Relaxed structures: P-3m1 SnSe2(0001) on P-3m1 MgBr2(0001)

1 cell of SnSe2(0001) on 1 of MgBr2(0001), with [2-1-10] along [11-20]; the film is strained by −0.3% and −0.3% in the plane and +0.8% along its normal. The learned potential PET-MAD placed the film on the substrate, for up to three pairs of terminations. DFT then relaxed up to 6 Å on each side of the interface, with the rest of the substrate held and the rest of the film rigid, and the same atoms of each slab alone.

The interface (6 Br, 3 Mg, 8 Se and 4 Sn atoms), relaxed in r2SCAN+rVV10:
21
Lattice="3.8236 0 0 -1.9118 3.3114 0 0 0 53.76" pbc="T T F"
Br 1.914 1.105 6.509
Mg 0 0.002 8.012
Br 0.003 2.209 9.507
Br 1.912 1.104 12.767
Mg 0 0 14.264
Br 0 2.208 15.761
Br 1.904 1.104 19.074
Mg 3.816 0.001 20.577
Br -0.008 2.208 22.079
Se 1.926 1.105 25.365
Sn 0.015 2.208 26.94
Se 0.016 0 28.513
Se -0.001 2.217 31.677
Sn -0.001 0.009 33.258
Se 1.91 1.113 34.839
Se -0.001 2.217 37.946
Sn -0.001 0.009 39.527
Se 1.91 1.113 41.107
Se 0.011 2.228 44.151
Sn 0.011 0.018 45.726
Se 1.922 1.123 47.297

The strained slab of P-3m1 SnSe2(0001) alone (8 Se and 4 Sn atoms), relaxed in r2SCAN+rVV10:
12
Lattice="3.8236 0 0 -1.9118 3.3114 0 0 0 35.84" pbc="T T F"
Se 1.913 1.109 6.996
Sn 0.002 2.213 8.564
Se 0.002 0.004 10.143
Se -0.002 2.219 13.225
Sn -0.002 0.012 14.805
Se 1.91 1.115 16.386
Se -0.002 2.219 19.494
Sn -0.002 0.012 21.074
Se 1.91 1.115 22.655
Se 0.011 2.23 25.699
Sn 0.011 0.02 27.274
Se 1.921 1.125 28.844
